Relaxed structures from a DFT study of these cases:
- an O vacancy with added 2 H near the interface of amorphous HfO2 on amorphous InGa3Zn2O8
- an O vacancy near the interface of amorphous HfO2 on amorphous InGa3Zn2O8

They can include metastable forms and reference structures, such as a clean host or a free molecule. Learned potentials proposed many of the starting structures, and made any amorphous part.

A periodic cell (Ga30H2Hf40In10O159Zn20, charge +2), relaxed in r2SCAN:
261
Lattice="11 0 0 0 11 0 0 0 25.96" pbc="T T T"
Ga 0.86 4.834 0.2
O 0.614 1.316 0.37
Ga 1.809 9.341 0.544
O 4.513 5.721 0.719
O 4.282 10.973 0.655
O 0.542 8.028 0.808
O 3.45 8.443 0.902
Zn 4.759 1.876 0.977
O 10.264 5.82 0.954
In 9.72 2.421 1.076
O 7.683 9.948 1.321
Zn 7.267 0.837 1.713
O 1.826 5.492 1.687
O 7.177 5.85 1.702
Zn 7.078 7.953 1.772
In 9.776 9.806 1.823
O 1.027 10.348 1.932
Ga 1.392 1.279 2.117
O 6.21 2.603 2.131
Zn 5.706 4.56 2.069
Ga 4.494 9.757 2.087
O 3.148 2.007 2.171
Ga 0.502 6.764 2.272
O 9.036 7.776 2.32
O 0.583 3.018 2.376
In 3.46 6.749 2.445
O 9.325 0.848 2.465
O 8.893 3.704 2.545
Ga 8.896 5.588 2.511
Zn 2.622 3.821 2.692
O 5.225 8.057 2.844
O 5.763 0.04 2.988
O 1.704 7.842 3.162
O 4.235 4.879 3.367
O 3.34 10.146 3.477
Zn 7.542 2.855 3.604
O 10.585 5.784 3.564
Zn 4.047 0.995 3.688
Ga 1.501 9.651 3.723
Ga 0.159 4.053 3.877
O 10.297 9.625 3.996
O 1.167 0.74 4.061
O 8.17 6.032 4.273
In 10.077 0.784 4.488
In 9.047 7.932 4.473
Ga 6.737 10.624 4.468
O 1.893 4.231 4.576
Ga 5.439 7.854 4.691
O 7.088 8.858 4.697
O 8.019 0.935 4.946
O 3.466 6.872 4.866
O 10.225 2.948 5.023
O 6.617 3.521 5.105
Ga 3.462 5.022 5.149
O 3.694 1.938 5.269
Ga 7.209 5.167 5.524
O 1.615 9.318 5.595
O 5.887 6.408 5.701
O 5.879 0.198 6
In 1.903 1.234 6.002
Ga 2.738 8.002 6.095
Zn 5.068 2.878 6.153
O 4.555 8.665 6.335
O 9.697 7.891 6.462
O 10.802 0.315 6.555
Zn 10.985 9.311 6.636
Ga 7.458 1.078 6.761
Ga 10.434 3.355 6.789
O 4.082 4.51 6.838
Ga 4.719 10.351 7.105
O 1.055 2.642 7.309
O 10.527 5.109 7.293
O 7.929 5.167 7.257
O 3.024 0.013 7.404
Zn 5.619 7.21 7.378
O 6.306 2.291 7.572
O 9.086 2.276 7.582
Ga 9.149 6.552 7.583
O 2.015 7.401 7.686
O 8.3 10.726 7.819
Ga 9.935 0.586 8.216
Zn 0.962 5.819 8.216
O 7.359 7.583 8.289
In 7.683 3.582 8.642
O 5.742 10.323 8.635
O 0.351 9.823 8.659
Ga 4.201 4.653 8.758
Ga 7.429 9.383 8.83
O 4.53 6.64 8.873
Ga 2.166 10.337 8.888
Zn 1.75 2.657 9.018
O 3.763 2.865 9.147
Zn 5.437 1.522 9.151
O 10.156 6.877 9.212
Ga 2.827 7.375 9.414
O 6.031 4.624 9.607
O 2.361 5.445 9.58
O 3.417 9.162 9.579
O 1.929 0.779 9.965
Ga 10.723 8.67 10.007
O 9.884 0.964 10.064
O 7.129 2.07 10.092
In 6.32 6.659 10.121
O 8.926 9.213 10.162
O 8.869 4.113 10.427
O 6.451 8.809 10.507
Ga 9.537 5.824 10.634
O 1.32 7.811 10.575
Ga 4.848 9.876 10.625
O 4.829 0.696 10.756
O 1.123 3.144 10.773
Ga 8.292 1.021 11.015
H 8.169 6.578 11.065
Zn 0.49 0.486 11.166
In 3.316 2.002 11.177
Ga 1.842 4.822 11.394
Zn 7.172 3.524 11.508
O 3.536 4.029 11.684
O 10.95 5.333 11.678
Ga 7.911 9.051 11.711
O 5.141 6.67 11.823
O 0.107 9.625 11.83
In 10.279 3.156 12.045
O 7.649 10.788 12.253
O 4.578 9.389 12.373
O 8.329 2.167 12.514
Ga 4.735 5.068 12.501
Ga 1.169 8.058 12.458
O 2.118 6.34 12.787
O 2.827 0.968 12.916
O 10.99 1.304 12.886
O 6.241 4.149 12.992
O 7.67 7.941 13.085
Zn 5.715 8.035 13.158
O 1.297 3.772 13.335
O 10.616 7.441 13.368
Zn 10.476 10.396 13.471
Zn 3.499 10.245 13.607
O 9.72 4.224 13.817
Hf 0.259 5.562 13.859
O 2.14 8.658 14.012
Hf 7.353 0.968 14.1
Hf 1.646 2.021 14.102
O 4.28 5.299 14.338
Zn 8.945 7.394 14.468
O 5.742 2.093 14.714
Hf 3.184 6.981 14.692
O 8.848 10.601 14.739
O 4.957 7.979 14.932
Hf 5.688 4.093 15.066
O 0.427 10.7 15.105
H 8.517 9.733 15.15
O 6.144 10.674 15.248
O 8.542 2.12 15.305
O 1.647 5.751 15.348
O 3.112 2.55 15.482
O 3.275 10.656 15.492
O 7.291 5.146 15.592
O 10.025 6.02 15.597
O 0.529 2.113 15.796
Hf 9.112 4.17 15.804
O 8.089 8.363 15.898
Hf 9.984 0.89 16.15
Hf 4.595 1.025 16.134
Hf 1.597 9.472 16.166
Hf 6.122 8.917 16.445
O 2.749 7.714 16.592
O 0.021 8.14 16.733
O 5.404 3.951 17.047
O 10.943 4.138 16.986
Hf 0.691 6.241 17.095
Hf 1.86 3.02 17.17
O 5.529 7.193 17.515
O 10.013 10.418 17.521
O 5.954 1.201 17.616
O 8.408 4.235 17.694
Hf 6.812 5.579 17.846
Hf 9.139 8.514 17.753
O 3.497 1.872 17.874
O 9.561 1.86 17.88
O 4.869 9.738 17.861
O 2.079 10.183 17.884
O 2.175 4.86 17.998
O 7.419 9.622 17.983
Hf 3.69 8.064 18.458
O 1.056 1.858 18.598
O 8.251 6.842 18.55
Hf 5.272 2.825 18.835
Hf 10.07 3.67 18.892
O 10.744 5.768 18.881
O 1.664 7.517 18.964
Hf 10.057 0.438 19.289
Hf 2.655 0.528 19.338
Hf 6.405 10.948 19.258
O 6.068 4.74 19.459
O 10.136 8.447 19.534
O 3.854 6.444 19.668
O 6.919 2.078 19.799
Hf 1.784 5.632 19.935
O 4.617 0.937 19.986
O 3.241 9.42 20.07
O 8.357 10.817 20.134
O 8.828 4.544 20.217
O 0.761 10.801 20.182
O 0.711 3.934 20.329
O 4.158 3.438 20.435
Hf 9.469 6.501 20.441
O 9.836 2.116 20.463
Hf 0.967 8.781 20.52
O 6.13 9.749 20.945
O 2.344 1.623 21.145
Hf 4.738 5.31 21.215
O 0.411 6.795 21.246
Hf 7.63 3.248 21.289
O 8.036 7.672 21.27
Hf 0.541 2.319 21.55
O 2.658 5.599 21.749
Hf 8.108 9.612 21.815
Hf 4.356 9.039 21.874
O 10.27 9.464 21.924
Hf 4.195 2.013 22.024
O 6.644 4.886 21.99
O 5.294 7.176 22.013
O 2.275 8.436 22.144
O 9.157 5.711 22.43
O 6.222 2.138 22.487
O 4.2 10.959 22.511
O 8.701 2.826 22.945
O 4.237 3.975 22.907
Hf 7.248 6.66 22.934
O 0.472 3.495 23.136
Hf 1.623 6.756 23.093
O 0.417 0.939 23.224
O 7.241 8.677 23.492
O 8.672 10.755 23.485
Hf 10.662 10.149 23.744
Hf 9.633 4.406 23.899
O 3.162 1.713 24.018
O 0.308 8.192 23.956
O 4.283 8.917 24.005
Hf 7.097 2.184 24.399
O 3.102 6.358 24.4
O 0.315 5.786 24.524
O 5.801 5.955 24.455
Hf 3.913 10.855 24.555
O 6.059 0.294 24.664
Hf 1.257 2.179 24.666
O 8.507 6.484 24.703
Hf 4.135 4.472 24.804
O 1.911 10.278 24.942
O 8.024 3.893 25.089
Hf 7.494 9.96 25.154
Hf 4.642 7.448 25.348
O 5.414 2.985 25.394
Hf 10.184 7.351 25.401
O 10.665 3.488 25.523
O 2.325 3.813 25.483
O 9.599 9.402 25.509
Zn 7.189 5.46 25.806
O 8.192 1.241 25.874
O 6.299 8.373 25.949

A periodic cell (Ga30H2Hf40In10O159Zn20, charge +2), relaxed in r2SCAN:
261
Lattice="11 0 0 0 11 0 0 0 25.96" pbc="T T T"
O 6.29 8.388 0.017
Ga 0.882 4.83 0.191
O 0.653 1.318 0.361
Ga 1.824 9.345 0.538
O 4.272 10.991 0.662
O 4.527 5.73 0.756
O 0.516 8.073 0.831
O 3.454 8.441 0.911
Zn 4.8 1.875 0.976
O 10.301 5.807 0.963
In 9.747 2.425 1.07
O 7.723 9.933 1.335
Zn 7.301 0.844 1.673
O 1.844 5.493 1.695
O 7.203 5.844 1.72
Zn 7.128 7.944 1.762
In 9.821 9.785 1.788
O 1.075 10.371 1.934
Ga 1.428 1.281 2.095
Zn 5.71 4.566 2.068
Ga 4.506 9.749 2.06
O 3.192 2.003 2.22
O 6.233 2.611 2.15
Ga 0.507 6.763 2.265
O 9.096 7.731 2.324
O 9.378 0.83 2.433
O 0.609 3.009 2.358
Ga 8.922 5.576 2.529
In 3.475 6.752 2.485
O 8.928 3.696 2.567
Zn 2.639 3.836 2.632
O 5.239 8.061 2.837
O 5.787 0.045 2.955
O 1.711 7.852 3.141
O 4.229 4.862 3.383
O 3.362 10.123 3.47
Zn 7.562 2.867 3.629
O 10.645 5.758 3.594
Zn 4.052 0.968 3.666
Ga 1.514 9.647 3.709
Ga 0.202 4.014 3.881
O 10.341 9.629 3.958
O 1.214 0.763 4.075
O 8.203 6.026 4.303
Ga 6.904 10.674 4.342
In 10.124 0.785 4.443
In 9.157 7.901 4.464
O 1.956 3.967 4.607
Ga 5.576 7.994 4.645
O 7.237 8.899 4.563
O 8.092 1.057 4.876
O 3.274 6.76 4.908
O 10.255 2.939 5.036
O 6.551 3.576 5.084
Ga 3.413 4.974 5.151
O 3.887 1.389 5.545
Ga 7.149 5.223 5.525
O 1.592 9.331 5.581
O 5.865 6.525 5.68
O 6.125 0.108 5.932
In 1.823 1.212 6.04
Zn 5.06 2.852 6.129
Ga 2.714 8.005 6.066
O 4.498 8.799 6.081
O 9.712 7.896 6.483
O 10.747 0.292 6.565
Ga 4.53 10.642 6.612
Ga 7.524 1.116 6.724
Zn 0.019 9.299 6.7
Ga 10.418 3.374 6.797
O 4.069 4.428 6.812
O 7.932 5.162 7.233
O 1.022 2.625 7.338
O 10.549 5.124 7.302
Zn 5.563 7.407 7.324
O 2.91 10.956 7.441
O 6.292 2.248 7.552
O 9.057 2.285 7.572
Ga 9.156 6.537 7.578
O 2.01 7.499 7.72
O 8.245 10.77 7.89
Ga 9.92 0.583 8.236
O 5.595 10.084 8.226
Zn 0.947 5.896 8.255
O 7.338 7.582 8.275
In 7.639 3.597 8.644
Ga 4.173 4.672 8.731
H 4.889 9.615 8.717
O 0.346 9.831 8.708
O 4.521 6.716 8.797
Ga 7.421 9.371 8.798
Zn 1.735 2.643 9.039
Ga 2.179 10.309 8.974
Zn 5.37 1.635 9.143
O 3.739 2.873 9.154
O 10.163 6.877 9.223
Ga 2.841 7.394 9.438
O 5.969 4.662 9.516
O 2.39 5.469 9.574
O 3.5 9.181 9.683
O 1.914 0.772 10.011
Ga 10.704 8.671 10.047
O 9.851 0.971 10.062
O 7.066 2.113 10.114
In 6.294 6.681 10.07
O 8.891 9.186 10.154
O 8.843 4.127 10.401
O 6.383 8.931 10.438
O 4.76 0.643 10.627
Ga 9.521 5.823 10.646
O 1.347 7.851 10.589
O 1.142 3.166 10.775
Ga 4.794 9.875 10.933
Ga 8.254 1.05 11.008
H 8.129 6.588 11.013
Zn 0.444 0.446 11.159
In 3.293 2.004 11.22
Ga 1.852 4.829 11.427
Zn 7.25 3.539 11.58
O 3.558 4.041 11.672
O 10.939 5.338 11.681
Ga 7.866 9.089 11.7
O 5.161 6.705 11.805
O 0.058 9.598 11.849
In 10.312 3.152 12.079
O 7.55 10.819 12.21
O 8.383 2.161 12.506
Ga 4.747 5.091 12.5
Ga 1.153 8.049 12.494
O 4.671 9.39 12.62
O 0.024 1.294 12.842
O 2.112 6.329 12.786
O 2.884 0.94 12.951
O 6.256 4.186 12.987
O 7.713 7.964 13.069
O 1.288 3.73 13.339
Zn 5.795 7.933 13.273
O 10.618 7.427 13.41
Zn 10.431 10.413 13.499
O 9.707 4.227 13.822
Zn 3.47 10.229 13.757
Hf 0.257 5.537 13.891
O 2.142 8.642 14.029
Hf 7.406 0.889 14.147
Hf 1.615 1.951 14.13
O 4.296 5.3 14.33
Zn 8.992 7.527 14.53
O 5.738 2.083 14.728
Hf 3.187 6.971 14.734
O 8.93 10.71 14.692
O 4.972 7.933 14.993
Hf 5.705 4.072 15.075
O 0.562 10.796 15.056
O 6.14 10.654 15.284
O 8.489 2.169 15.353
O 1.673 5.713 15.365
O 3.07 2.499 15.503
O 7.304 5.11 15.609
O 10.076 5.979 15.618
O 3.293 10.616 15.616
O 0.451 2.181 15.772
Hf 9.113 4.139 15.827
Hf 9.964 0.865 16.108
O 7.985 8.022 16.062
Hf 4.611 1.031 16.151
Hf 1.545 9.479 16.232
Hf 6.17 8.908 16.473
O 2.736 7.727 16.606
O 0.006 8.108 16.71
O 5.385 3.966 17.046
O 10.953 4.127 17.044
Hf 0.689 6.205 17.105
Hf 1.841 3.004 17.176
O 10.159 10.391 17.483
O 5.963 1.225 17.627
O 5.504 7.21 17.57
O 8.424 4.267 17.726
Hf 9.147 8.508 17.739
Hf 6.836 5.629 17.837
O 9.531 1.832 17.878
O 3.502 1.878 17.9
O 7.505 9.708 17.926
O 2.187 4.844 18.012
O 4.943 9.738 17.956
O 2.118 10.104 17.956
Hf 3.696 8.089 18.471
O 1.052 1.801 18.58
O 8.254 6.86 18.638
Hf 5.281 2.85 18.83
Hf 10.056 3.651 18.907
O 10.751 5.768 18.907
O 1.665 7.512 18.983
Hf 10.077 0.42 19.259
Hf 6.417 10.955 19.251
Hf 2.679 0.518 19.353
O 6.078 4.769 19.446
O 10.147 8.458 19.535
O 3.848 6.461 19.691
O 6.926 2.099 19.806
Hf 1.789 5.626 19.941
O 4.638 0.947 20.006
O 3.26 9.426 20.11
O 8.372 10.814 20.134
O 0.772 10.81 20.21
O 0.729 3.908 20.321
O 8.853 4.541 20.261
O 4.179 3.448 20.443
O 9.851 2.093 20.454
Hf 9.475 6.509 20.451
Hf 0.978 8.783 20.521
O 6.147 9.75 20.944
O 2.369 1.617 21.147
Hf 4.75 5.322 21.204
Hf 7.631 3.255 21.293
O 0.42 6.796 21.265
O 8.051 7.679 21.305
Hf 0.555 2.291 21.53
O 2.666 5.586 21.76
Hf 8.113 9.623 21.813
Hf 4.378 9.04 21.881
O 10.275 9.456 21.934
Hf 4.218 2.013 22.015
O 6.652 4.894 21.997
O 5.305 7.175 22.033
O 2.29 8.436 22.159
O 6.237 2.136 22.506
O 9.159 5.722 22.473
O 4.233 10.961 22.524
O 8.718 2.806 22.941
O 4.254 3.973 22.912
Hf 7.252 6.668 22.951
O 0.488 3.478 23.123
Hf 1.642 6.759 23.087
O 0.434 0.93 23.224
O 7.214 8.696 23.495
O 8.677 10.757 23.491
Hf 10.672 10.145 23.739
Hf 9.668 4.375 23.872
O 3.185 1.716 24.021
O 0.329 8.191 23.968
O 4.29 8.915 24.023
Hf 7.118 2.188 24.398
O 3.11 6.348 24.42
O 0.328 5.78 24.524
O 5.806 5.949 24.48
Hf 1.282 2.174 24.65
Hf 3.929 10.855 24.553
O 6.079 0.303 24.7
O 8.484 6.561 24.744
Hf 4.154 4.471 24.797
O 1.929 10.28 24.939
O 8.05 3.91 25.07
Hf 7.505 9.944 25.147
O 5.442 2.995 25.409
Hf 10.2 7.341 25.395
Hf 4.645 7.443 25.36
O 10.688 3.483 25.518
O 2.349 3.803 25.503
O 9.607 9.404 25.502
Zn 7.215 5.461 25.816
O 8.223 1.261 25.881

A periodic cell (Ga30H2Hf40In10O159Zn20, charge +4), relaxed in r2SCAN:
261
Lattice="11 0 0 0 11 0 0 0 25.96" pbc="T T T"
O 6.326 8.378 0.002
Ga 0.86 4.847 0.194
O 0.598 1.328 0.372
Ga 1.81 9.349 0.538
O 4.298 10.987 0.649
O 4.535 5.731 0.713
O 0.488 8.084 0.852
O 3.452 8.45 0.886
Zn 4.746 1.897 0.962
O 10.267 5.84 0.968
In 9.722 2.419 1.077
O 7.643 9.956 1.333
Zn 7.236 0.835 1.715
O 1.841 5.507 1.672
O 7.191 5.857 1.684
Zn 7.087 7.949 1.756
In 9.81 9.797 1.805
O 1.065 10.371 1.929
Ga 1.399 1.292 2.117
O 6.23 2.594 2.128
Zn 5.722 4.562 2.067
Ga 4.501 9.763 2.071
O 3.156 2.025 2.168
Ga 0.533 6.768 2.276
O 8.976 7.8 2.306
O 0.587 3.033 2.385
In 3.489 6.756 2.433
O 9.306 0.825 2.452
O 8.876 3.697 2.535
Ga 8.912 5.582 2.505
Zn 2.627 3.839 2.686
O 5.249 8.071 2.826
O 5.786 0.06 2.985
O 1.738 7.854 3.149
O 4.255 4.876 3.354
O 3.371 10.154 3.477
Zn 7.572 2.818 3.638
O 10.596 5.797 3.562
Zn 4.055 1.006 3.682
Ga 1.521 9.662 3.716
Ga 0.181 4.066 3.901
O 10.314 9.605 3.96
O 1.171 0.739 4.056
O 8.178 6.025 4.255
In 10.082 0.763 4.487
In 9.048 7.932 4.475
Ga 6.74 10.62 4.481
O 1.919 4.263 4.564
Ga 5.448 7.852 4.685
O 7.096 8.856 4.691
O 3.495 6.89 4.842
O 8.019 0.943 4.937
O 10.226 2.942 5.008
O 6.611 3.512 5.103
Ga 3.499 5.04 5.147
O 3.689 1.924 5.27
Ga 7.22 5.157 5.511
O 1.642 9.333 5.587
O 5.894 6.393 5.681
O 5.886 0.186 6.014
In 1.91 1.173 6.014
Ga 2.77 8.016 6.087
Zn 5.063 2.864 6.154
O 4.585 8.655 6.347
O 9.722 7.87 6.447
O 10.802 0.278 6.538
Zn 0.02 9.274 6.65
Ga 7.463 1.065 6.772
Ga 10.439 3.328 6.783
O 4.089 4.5 6.831
Ga 4.751 10.329 7.142
O 7.944 5.151 7.238
O 1.053 2.596 7.3
O 10.543 5.084 7.274
Zn 5.657 7.184 7.371
O 3.053 10.995 7.42
O 9.072 2.246 7.55
O 6.286 2.274 7.577
Ga 9.167 6.533 7.567
O 2.039 7.398 7.665
O 8.302 10.685 7.8
Ga 9.93 0.556 8.192
Zn 0.988 5.807 8.174
O 7.386 7.56 8.284
In 7.691 3.566 8.622
O 0.379 9.792 8.657
O 5.767 10.32 8.682
Ga 4.207 4.638 8.755
Ga 7.462 9.35 8.848
O 4.556 6.621 8.861
Ga 2.19 10.32 8.904
Zn 1.756 2.63 9.009
Zn 5.414 1.554 9.18
O 3.77 2.849 9.162
O 10.194 6.855 9.187
Ga 2.86 7.364 9.389
O 6.04 4.595 9.595
O 2.378 5.44 9.552
O 3.451 9.149 9.587
O 1.929 0.766 9.966
O 9.866 0.912 10.025
Ga 10.745 8.635 9.997
O 7.131 2.033 10.062
In 6.324 6.621 10.13
O 8.947 9.155 10.186
O 8.896 4.075 10.387
O 6.471 8.757 10.522
Ga 9.557 5.782 10.582
O 1.364 7.809 10.565
Ga 4.89 9.877 10.612
O 1.115 3.154 10.743
O 4.802 0.706 10.768
Ga 8.295 0.984 11.009
H 8.191 6.537 11.027
Zn 0.463 0.42 11.114
In 3.261 1.994 11.236
Ga 1.829 4.82 11.352
Zn 7.165 3.479 11.475
O 3.511 4.033 11.689
O 10.962 5.369 11.673
Ga 7.915 9.004 11.74
O 5.13 6.668 11.833
O 0.11 9.583 11.871
In 10.253 3.16 12.038
O 7.618 10.741 12.217
Ga 1.283 8.085 12.432
O 4.65 9.426 12.387
O 8.309 2.141 12.486
Ga 4.708 5.062 12.522
O 10.931 1.28 12.765
O 2.128 6.334 12.816
O 2.762 0.928 12.945
O 6.26 4.176 12.927
H 9.818 7.688 13.003
O 7.778 7.838 13.118
Zn 5.741 8.014 13.15
O 1.227 3.701 13.336
O 10.685 7.471 13.374
Zn 10.402 10.441 13.48
Zn 3.536 10.249 13.627
O 9.658 4.286 13.773
Hf 0.301 5.487 13.871
O 2.162 8.648 14.023
Hf 7.345 0.881 14.101
Hf 1.463 1.887 14.124
O 4.345 5.262 14.38
O 5.638 2.083 14.684
Zn 8.393 6.806 14.728
Hf 3.218 6.951 14.727
O 8.904 10.734 14.671
O 4.998 7.953 14.92
Hf 5.848 4.077 15.005
O 0.576 10.952 15.077
O 8.335 2.17 15.35
O 6.112 10.665 15.259
O 1.689 5.695 15.371
O 2.871 2.378 15.531
O 7.451 5.176 15.457
O 3.345 10.561 15.53
O 0.088 2.409 15.611
O 10.112 5.941 15.585
Hf 9.305 3.981 15.838
Hf 9.865 0.876 16.091
Hf 4.561 1.047 16.119
O 7.888 7.942 16.166
Hf 1.578 9.521 16.16
Hf 6.134 8.942 16.465
O 2.714 7.73 16.583
O 0.008 8.16 16.685
O 5.51 4.009 16.984
O 0.008 4.186 17.119
Hf 0.72 6.284 17.095
Hf 1.806 3.059 17.172
O 5.445 7.232 17.543
O 10.133 10.434 17.482
O 5.921 1.246 17.601
O 8.457 4.354 17.639
Hf 9.144 8.55 17.719
Hf 6.853 5.697 17.811
O 9.481 1.908 17.854
O 3.496 1.972 17.909
O 7.499 9.773 17.881
O 2.163 10.138 17.887
O 2.23 4.877 18.026
O 4.938 9.759 17.973
Hf 3.671 8.128 18.45
O 1.011 1.784 18.487
O 8.242 6.915 18.67
Hf 5.283 2.905 18.78
Hf 10.029 3.708 18.919
O 10.753 5.822 18.903
O 1.651 7.544 18.966
Hf 10.07 0.481 19.231
Hf 6.404 10.994 19.23
Hf 2.667 0.55 19.322
O 6.052 4.85 19.399
O 10.138 8.493 19.526
O 3.832 6.523 19.709
O 6.909 2.142 19.784
Hf 1.776 5.653 19.927
O 4.619 0.969 19.996
O 3.222 9.462 20.1
O 8.37 10.853 20.118
O 8.793 4.593 20.221
O 0.761 10.841 20.168
O 0.71 3.932 20.299
O 4.202 3.482 20.42
Hf 9.471 6.558 20.43
O 9.828 2.146 20.453
Hf 0.965 8.822 20.52
O 6.145 9.788 20.942
O 2.338 1.674 21.106
Hf 4.75 5.351 21.185
Hf 7.629 3.269 21.292
O 0.417 6.83 21.264
O 8.061 7.726 21.311
Hf 0.528 2.332 21.547
O 2.667 5.611 21.75
Hf 8.113 9.669 21.797
Hf 4.364 9.072 21.858
O 10.283 9.498 21.938
Hf 4.193 2.033 21.978
O 6.644 4.914 21.973
O 5.312 7.208 22.022
O 2.279 8.461 22.163
O 9.149 5.714 22.426
O 6.214 2.171 22.495
O 4.193 10.986 22.504
O 4.237 3.999 22.892
Hf 7.243 6.688 22.92
O 8.692 2.836 22.956
O 0.461 3.512 23.136
Hf 1.616 6.788 23.083
O 0.423 0.956 23.22
O 7.239 8.712 23.504
O 8.669 10.795 23.493
Hf 10.669 10.171 23.75
Hf 9.629 4.415 23.904
O 3.154 1.74 24.012
O 0.311 8.214 23.984
O 4.3 8.945 24.007
Hf 7.08 2.194 24.39
O 5.803 5.973 24.447
O 3.104 6.376 24.407
O 0.312 5.807 24.534
Hf 3.905 10.885 24.541
O 6.051 0.319 24.649
Hf 1.253 2.196 24.66
O 8.507 6.483 24.697
Hf 4.122 4.486 24.791
O 1.906 10.299 24.942
O 8.03 3.88 25.117
Hf 7.491 9.982 25.122
Hf 4.635 7.464 25.323
O 5.41 3.006 25.392
Hf 10.174 7.361 25.405
O 10.662 3.503 25.531
O 2.322 3.827 25.482
O 9.574 9.421 25.52
Zn 7.171 5.455 25.787
O 8.153 1.219 25.911
